Relaxed structures from a DFT study of W in place of Hf at the 180° domain wall on (100) in polar orthorhombic (Pca21) Hf0.5Zr0.5O2

They can include metastable forms and reference structures, such as a clean host or a free molecule. Learned potentials proposed many of the starting structures, and made any amorphous part.

The defect with the wall at one place (Hf31O128WZr32, charge +2), relaxed in r2SCAN+rVV10:
192
Lattice="5.0629 5.039 0 -5.0629 5.039 0 -0.0854 -0.0874 41.9046" pbc="T T T"
Hf -4.946 4.932 0.164
Hf 0.117 4.931 0.164
O -2.822 5.782 0.577
O 2.243 5.781 0.577
O -1.215 3.43 1.245
O -1.215 8.469 1.245
O 1.301 3.59 1.357
O 1.301 8.629 1.357
O -0.464 0.802 1.918
O -0.464 5.841 1.916
Zr -2.405 4.905 2.44
Zr 2.659 4.906 2.44
Hf 0.084 2.568 2.772
Hf 0.084 7.607 2.772
O -3.089 6.654 3.228
O 1.974 6.654 3.227
O -1.153 3.942 3.849
O 3.91 3.942 3.849
O -3.705 3.932 3.992
O 1.358 3.932 3.992
O -0.579 1.567 4.515
O -0.579 6.606 4.515
Zr -2.434 2.559 5.048
Zr -2.434 7.598 5.047
Hf 0.097 4.899 5.387
Hf 0.097 9.938 5.387
O -3.127 5.878 5.887
O 1.936 5.878 5.887
O -1.162 3.534 6.457
O -1.162 8.573 6.457
O 1.355 3.532 6.625
O 1.355 8.571 6.626
O -0.589 0.864 7.144
O -0.589 5.903 7.144
Zr -2.437 4.912 7.667
Zr 2.626 4.912 7.667
Hf 0.089 2.568 8.003
Hf 0.089 7.607 8.004
O -3.139 6.627 8.527
O 1.924 6.627 8.527
O -1.167 3.931 9.081
O 3.896 3.931 9.082
O -3.713 3.939 9.255
O 1.35 3.94 9.254
O -0.598 1.566 9.774
O -0.599 6.605 9.774
Zr -2.444 2.557 10.286
Zr -2.444 7.597 10.286
Hf 0.083 4.902 10.622
Hf 0.083 9.941 10.623
O -3.148 5.885 11.162
O 1.915 5.885 11.162
O -1.173 3.544 11.709
O -1.173 8.582 11.712
O 1.344 3.529 11.883
O 1.344 8.57 11.885
O -0.605 0.867 12.407
O -0.604 5.907 12.407
Zr -2.45 4.917 12.904
Zr 2.611 4.917 12.904
Hf 0.076 2.572 13.242
Hf 0.075 7.612 13.243
O -3.154 6.628 13.796
O 1.909 6.629 13.794
O -1.181 3.93 14.338
O 3.882 3.932 14.346
O -3.726 3.947 14.515
O 1.336 3.95 14.508
O -0.609 1.569 15.044
O -0.611 6.612 15.042
Zr -2.459 2.559 15.523
Zr -2.46 7.599 15.523
Hf 0.067 4.905 15.861
Hf 0.067 9.937 15.867
O -3.162 5.888 16.431
O 1.904 5.887 16.427
O -1.19 3.55 16.962
O -1.191 8.582 16.988
O 1.329 3.524 17.125
O 1.326 8.569 17.15
O -0.617 0.856 17.683
O -0.608 5.906 17.685
Zr -2.467 4.918 18.148
Zr 2.592 4.921 18.14
Hf 0.06 2.575 18.465
Hf 0.059 7.624 18.503
O -3.166 6.63 19.061
O 1.899 6.64 19.06
O -1.194 3.922 19.577
O 3.85 3.939 19.646
O 1.316 3.945 19.722
O -3.752 3.945 19.797
O -0.598 1.602 20.326
O -0.64 6.615 20.327
Zr -2.451 2.564 20.777
Zr -2.493 7.576 20.773
Hf 0.087 4.894 21.046
Hf 0.024 9.948 21.131
O 1.946 5.849 21.614
O -3.177 5.828 21.671
O -1.224 3.702 22.22
O 1.31 3.535 22.315
O -1.181 8.548 22.321
O 1.225 8.494 22.425
O -0.639 0.889 22.978
O -0.436 6.093 22.975
Zr -2.557 4.917 23.444
Zr 2.516 4.97 23.407
Hf 0.101 2.611 23.731
W 0.025 7.666 23.776
O -2.927 6.765 24.124
O 1.927 6.829 24.15
O -1.337 3.817 24.841
O 3.774 3.794 24.776
O -3.93 4.101 24.862
O 1.197 4.18 24.887
O -0.144 6.787 25.448
O 0.154 1.741 25.595
Zr 2.379 2.537 26.05
Zr -2.655 2.614 26.078
Hf -0.164 4.867 26.379
Hf 4.902 4.951 26.386
O -2.179 5.76 26.732
O 2.934 5.81 26.661
O 1.127 3.48 27.43
O 1.125 8.52 27.404
O -1.375 3.553 27.532
O -1.395 8.6 27.509
O 0.497 5.907 27.992
O 0.466 0.809 28.098
Zr 2.372 4.888 28.65
Zr -2.694 4.896 28.678
Hf -0.141 2.552 29.006
Hf -0.15 7.604 28.986
O -2.008 6.64 29.381
O 3.046 6.64 29.369
O -3.958 3.933 30.018
O 1.11 3.95 30.011
O -1.405 3.915 30.162
O 3.657 3.924 30.152
O 0.528 6.586 30.649
O 0.537 1.559 30.679
Zr -2.682 2.552 31.279
Zr 2.39 2.562 31.284
Hf -0.145 4.9 31.615
Hf 4.918 4.899 31.615
O -1.987 5.87 32.036
O 3.075 5.866 32.033
O 1.116 3.522 32.63
O 1.115 8.558 32.628
O -1.4 3.532 32.79
O -1.399 8.572 32.789
O 0.539 0.861 33.302
O 0.543 5.907 33.294
Zr -2.67 4.9 33.901
Zr 2.393 4.901 33.902
Hf -0.141 2.557 34.233
Hf -0.14 7.596 34.235
O -1.98 6.627 34.674
O 3.081 6.628 34.674
O -3.942 3.932 35.255
O 1.12 3.932 35.254
O -1.393 3.929 35.416
O 3.669 3.929 35.416
O 0.542 1.559 35.939
O 0.543 6.596 35.938
Zr -2.666 2.559 36.518
Zr 2.397 2.558 36.518
Hf -0.133 4.899 36.856
Hf -0.132 9.939 36.856
O -1.983 5.864 37.305
O 3.081 5.864 37.305
O 1.13 3.534 37.886
O 1.13 8.573 37.887
O -1.391 3.517 38.021
O -1.391 8.556 38.021
O 0.507 0.836 38.603
O 0.507 5.875 38.602
Zr -2.637 4.898 39.131
Zr 2.426 4.897 39.13
Hf -0.158 2.565 39.464
Hf -0.157 7.605 39.464
O -2.114 6.704 39.899
O 2.947 6.704 39.897
O -3.851 3.847 40.524
O 1.212 3.846 40.524
O -1.307 4.061 40.623
O 3.756 4.061 40.623
O 0.174 1.652 41.261
O 0.177 6.69 41.26
Zr -2.635 2.518 41.742
Zr 2.428 2.518 41.742

The defect with the wall at one place (Hf31O128WZr32, charge +2), relaxed in r2SCAN+rVV10:
192
Lattice="5.0629 5.039 0 -5.0629 5.039 0 -0.0854 -0.0874 41.9046" pbc="T T T"
Hf -4.948 4.941 0.164
Hf 0.115 4.941 0.164
O -2.823 5.788 0.578
O 2.24 5.788 0.578
O -1.22 3.434 1.246
O -1.22 8.473 1.246
O 1.296 3.597 1.358
O 1.296 8.636 1.358
O -0.468 0.805 1.918
O -0.468 5.844 1.918
Zr -2.408 4.907 2.44
Zr 2.655 4.907 2.44
Hf 0.08 2.571 2.772
Hf 0.08 7.61 2.772
O -3.093 6.655 3.227
O 1.97 6.655 3.227
O -1.158 3.942 3.85
O 3.905 3.942 3.85
O -3.709 3.931 3.991
O 1.354 3.931 3.991
O -0.582 1.565 4.515
O -0.582 6.604 4.515
Zr -2.439 2.554 5.046
Zr -2.439 7.593 5.046
Hf 0.092 4.896 5.385
Hf 0.092 9.935 5.386
O -3.13 5.872 5.886
O 1.933 5.872 5.886
O -1.165 3.526 6.456
O -1.165 8.564 6.456
O 1.351 3.525 6.623
O 1.351 8.564 6.623
O -0.593 0.854 7.143
O -0.593 5.893 7.143
Zr -2.44 4.901 7.665
Zr 2.623 4.901 7.665
Hf 0.086 2.558 8.001
Hf 0.086 7.597 8.001
O -3.143 6.614 8.525
O 1.92 6.614 8.524
O -1.171 3.917 9.08
O 3.892 3.918 9.081
O -3.716 3.925 9.253
O 1.347 3.925 9.252
O -0.6 1.551 9.772
O -0.6 6.59 9.772
Zr -2.447 2.54 10.283
Zr -2.448 7.579 10.282
Hf 0.08 4.885 10.618
Hf 0.08 9.925 10.619
O -3.149 5.866 11.159
O 1.914 5.866 11.159
O -1.175 3.522 11.706
O -1.175 8.56 11.709
O 1.342 3.509 11.879
O 1.342 8.549 11.882
O -0.607 0.844 12.404
O -0.607 5.884 12.404
Zr -2.451 4.892 12.901
Zr 2.61 4.892 12.9
Hf 0.075 2.549 13.238
Hf 0.075 7.589 13.238
O -3.157 6.601 13.793
O 1.906 6.602 13.791
O -1.182 3.902 14.334
O 3.881 3.904 14.342
O -3.726 3.918 14.513
O 1.336 3.921 14.505
O -0.61 1.54 15.038
O -0.612 6.582 15.036
Zr -2.459 2.527 15.519
Zr -2.46 7.567 15.519
Hf 0.067 4.876 15.856
Hf 0.067 9.907 15.862
O -3.162 5.857 16.428
O 1.903 5.856 16.424
O -1.188 3.517 16.956
O -1.188 8.546 16.982
O 1.331 3.492 17.123
O 1.327 8.535 17.151
O -0.621 0.823 17.67
O -0.611 5.872 17.678
Zr -2.464 4.882 18.143
Zr 2.595 4.882 18.136
Hf 0.059 2.538 18.457
Hf 0.06 7.584 18.5
O -3.173 6.585 19.061
O 1.896 6.594 19.058
O -1.193 3.88 19.571
O 3.854 3.897 19.637
O 1.315 3.904 19.729
O -3.742 3.897 19.804
O -0.608 1.552 20.296
O -0.644 6.564 20.317
Zr -2.449 2.513 20.771
Zr -2.493 7.531 20.771
Hf 0.076 4.843 21.05
Hf 0.034 9.915 21.122
O 1.905 5.825 21.634
O -3.17 5.801 21.688
O -1.23 3.633 22.214
O 1.306 3.498 22.338
O -1.175 8.493 22.294
O 1.225 8.475 22.466
O -0.681 0.864 22.895
O -0.548 6.062 22.979
Zr 2.543 4.911 23.391
Zr -2.547 4.88 23.47
Hf 0.039 2.567 23.755
W 0.016 7.604 23.778
O 1.763 6.69 24.19
O -3.181 6.633 24.252
O -1.179 8.852 24.722
O -1.227 3.936 24.815
O -3.823 3.915 24.923
O 1.31 3.963 24.918
O -0.596 1.575 25.538
O -0.46 6.704 25.473
Zr -2.517 2.55 26.089
Zr 2.548 2.556 26.064
Hf -4.962 4.909 26.414
Hf 0.075 4.863 26.387
O -2.822 5.723 26.7
O 2.14 5.74 26.715
O -1.314 8.734 27.438
O 1.191 3.342 27.471
O -1.313 3.634 27.473
O 1.202 8.383 27.505
O 0.231 0.751 28.198
O 0.096 5.793 28.168
Zr -2.664 4.915 28.695
Zr 2.364 4.914 28.686
Hf -0.144 2.574 29.014
Hf -0.157 7.628 29.01
O -2.139 6.741 29.343
O 2.958 6.705 29.337
O 1.116 4.002 30.041
O 3.668 3.949 30.147
O -3.934 4.002 30.056
O -1.393 3.935 30.161
O 0.481 1.629 30.722
O 0.493 6.656 30.692
Zr -2.687 2.595 31.291
Zr 2.375 2.595 31.29
Hf -0.146 4.932 31.625
Hf 4.919 4.931 31.622
O -2.008 5.889 32.019
O 3.051 5.886 32.021
O 1.112 3.551 32.648
O 1.113 8.584 32.65
O -1.402 3.565 32.794
O -1.4 8.602 32.789
O 0.53 0.884 33.315
O 0.53 5.928 33.309
Zr -2.675 4.926 33.907
Zr 2.389 4.927 33.905
Hf -0.143 2.586 34.24
Hf -0.143 7.626 34.241
O -1.988 6.657 34.672
O 3.074 6.658 34.672
O -3.943 3.959 35.266
O 1.12 3.959 35.263
O -1.396 3.954 35.42
O 3.667 3.955 35.418
O 0.536 1.585 35.946
O 0.536 6.623 35.944
Zr -2.668 2.58 36.521
Zr 2.395 2.58 36.521
Hf -0.133 4.921 36.859
Hf 4.93 4.921 36.86
O -1.986 5.884 37.307
O 3.077 5.884 37.308
O 1.128 3.552 37.891
O 1.128 8.591 37.892
O -1.392 3.536 38.024
O -1.392 8.575 38.023
O 0.507 0.853 38.607
O 0.507 5.893 38.606
Zr -2.639 4.912 39.133
Zr 2.424 4.912 39.133
Hf -0.159 2.582 39.467
Hf -0.159 7.62 39.467
O -2.113 6.717 39.901
O 2.95 6.717 39.901
O -3.853 3.859 40.526
O 1.21 3.859 40.525
O -1.309 4.073 40.626
O 3.754 4.073 40.626
O 0.181 1.662 41.262
O 0.181 6.701 41.262
Zr -2.641 2.525 41.743
Zr 2.422 2.525 41.743

The defect with the wall at one place (Hf31O128WZr32, charge +2), relaxed in r2SCAN+rVV10:
192
Lattice="5.0629 5.039 0 -5.0629 5.039 0 -0.0854 -0.0874 41.9046" pbc="T T T"
Hf -4.949 4.933 0.165
Hf 0.114 4.933 0.165
O -2.823 5.782 0.578
O 2.24 5.782 0.578
O -1.217 3.43 1.246
O -1.217 8.469 1.246
O 1.298 3.59 1.359
O 1.298 8.629 1.359
O -0.467 0.801 1.919
O -0.467 5.84 1.919
Zr -2.406 4.904 2.441
Zr 2.657 4.904 2.441
Hf 0.083 2.567 2.772
Hf 0.083 7.606 2.772
O -3.091 6.651 3.228
O 1.972 6.651 3.228
O -1.154 3.939 3.85
O 3.909 3.939 3.85
O -3.705 3.929 3.992
O 1.358 3.929 3.992
O -0.58 1.564 4.516
O -0.579 6.603 4.516
Zr -2.434 2.555 5.047
Zr -2.434 7.594 5.047
Hf 0.097 4.896 5.386
Hf 0.097 9.935 5.386
O -3.127 5.874 5.887
O 1.936 5.874 5.887
O -1.16 3.529 6.456
O -1.16 8.567 6.457
O 1.357 3.527 6.625
O 1.357 8.566 6.625
O -0.588 0.858 7.144
O -0.588 5.897 7.144
Zr -2.434 4.906 7.666
Zr 2.629 4.906 7.666
Hf 0.092 2.561 8.001
Hf 0.092 7.601 8.002
O -3.137 6.619 8.526
O 1.926 6.619 8.526
O -1.164 3.923 9.08
O 3.899 3.924 9.081
O -3.709 3.931 9.254
O 1.354 3.932 9.253
O -0.595 1.558 9.773
O -0.595 6.596 9.773
Zr -2.44 2.548 10.284
Zr -2.44 7.587 10.284
Hf 0.088 4.893 10.619
Hf 0.088 9.932 10.62
O -3.143 5.876 11.161
O 1.919 5.876 11.16
O -1.168 3.533 11.707
O -1.168 8.571 11.709
O 1.349 3.519 11.881
O 1.349 8.56 11.883
O -0.601 0.856 12.404
O -0.6 5.896 12.404
Zr -2.445 4.905 12.902
Zr 2.617 4.905 12.901
Hf 0.081 2.561 13.239
Hf 0.081 7.6 13.239
O -3.15 6.614 13.794
O 1.913 6.615 13.792
O -1.174 3.917 14.335
O 3.888 3.918 14.342
O -3.719 3.932 14.514
O 1.343 3.936 14.506
O -0.605 1.555 15.038
O -0.606 6.598 15.037
Zr -2.452 2.544 15.52
Zr -2.453 7.584 15.52
Hf 0.074 4.892 15.856
Hf 0.073 9.923 15.862
O -3.158 5.875 16.429
O 1.907 5.874 16.425
O -1.183 3.536 16.958
O -1.182 8.565 16.981
O 1.338 3.512 17.125
O 1.334 8.555 17.152
O -0.617 0.844 17.668
O -0.607 5.892 17.676
Zr -2.459 4.904 18.144
Zr 2.6 4.903 18.137
Hf 0.063 2.559 18.457
Hf 0.064 7.604 18.499
O -3.17 6.606 19.062
O 1.899 6.614 19.059
O -1.188 3.905 19.574
O 3.859 3.919 19.634
O 1.319 3.925 19.736
O -3.737 3.918 19.805
O -0.609 1.574 20.286
O -0.643 6.587 20.312
Zr -2.445 2.535 20.77
Zr -2.488 7.557 20.773
Hf 0.076 4.87 21.054
Hf 0.035 9.939 21.118
O 1.901 5.855 21.638
O -3.172 5.83 21.69
O -1.229 3.656 22.22
O -1.176 8.523 22.289
O 1.309 3.531 22.352
O 1.223 8.503 22.473
O -0.685 0.903 22.871
O -0.563 6.096 22.959
Zr 2.548 4.947 23.394
Zr -2.557 4.907 23.47
Hf 0.035 2.599 23.756
W 0.008 7.626 23.779
O 1.729 6.701 24.204
O -3.204 6.641 24.272
O -1.168 8.899 24.713
O -1.216 4.001 24.824
O -3.82 3.926 24.949
O 1.326 3.976 24.953
O -0.533 6.709 25.443
O -0.709 1.566 25.464
Zr -2.507 2.601 26.101
Zr 2.556 2.598 26.079
Hf 0.059 4.918 26.414
Hf -5.01 4.969 26.428
O -3.129 5.869 26.811
O 1.924 5.879 26.818
O -1.225 3.576 27.432
O -1.228 8.647 27.386
O 1.281 3.542 27.532
O 1.288 8.595 27.556
O -0.536 5.92 28.127
O -0.511 0.861 28.176
Zr -2.499 4.943 28.708
Zr 2.567 4.95 28.7
Hf 0.086 2.621 29.032
Hf 0.085 7.658 29.02
O -2.877 6.807 29.335
O 2.189 6.805 29.339
O -1.31 3.845 30.099
O 3.753 3.841 30.085
O -3.86 4.163 30.124
O 1.203 4.168 30.111
O 0.178 1.724 30.834
O 0.171 6.756 30.819
Zr -2.69 2.587 31.313
Zr 2.374 2.584 31.309
Hf -0.146 4.925 31.635
Hf 4.916 4.924 31.634
O -2.119 5.821 31.975
O 2.944 5.819 31.971
O 1.125 3.504 32.678
O 1.123 8.54 32.681
O -1.393 3.559 32.785
O -1.392 8.596 32.782
O 0.487 0.835 33.346
O 0.489 5.877 33.344
Zr -2.684 4.903 33.911
Zr 2.38 4.902 33.909
Hf -0.146 2.569 34.243
Hf -0.146 7.609 34.244
O -2.011 6.651 34.652
O 3.051 6.651 34.651
O -3.947 3.945 35.279
O 1.116 3.945 35.277
O -1.399 3.936 35.417
O 3.664 3.937 35.416
O 0.523 1.575 35.954
O 0.523 6.613 35.953
Zr -2.673 2.565 36.521
Zr 2.389 2.565 36.521
Hf -0.137 4.904 36.861
Hf 4.926 4.904 36.862
O -1.995 5.865 37.301
O 3.067 5.865 37.301
O 1.126 3.536 37.897
O 1.126 8.574 37.897
O -1.394 3.521 38.023
O -1.394 8.56 38.023
O 0.499 0.837 38.609
O 0.499 5.876 38.609
Zr -2.641 4.9 39.133
Zr 2.422 4.9 39.133
Hf -0.161 2.569 39.467
Hf -0.161 7.608 39.467
O -2.119 6.707 39.898
O 2.943 6.707 39.898
O -3.854 3.849 40.528
O 1.209 3.849 40.528
O -1.31 4.062 40.625
O 3.753 4.062 40.625
O 0.172 1.653 41.264
O 0.172 6.692 41.264
Zr -2.638 2.519 41.743
Zr 2.425 2.519 41.743
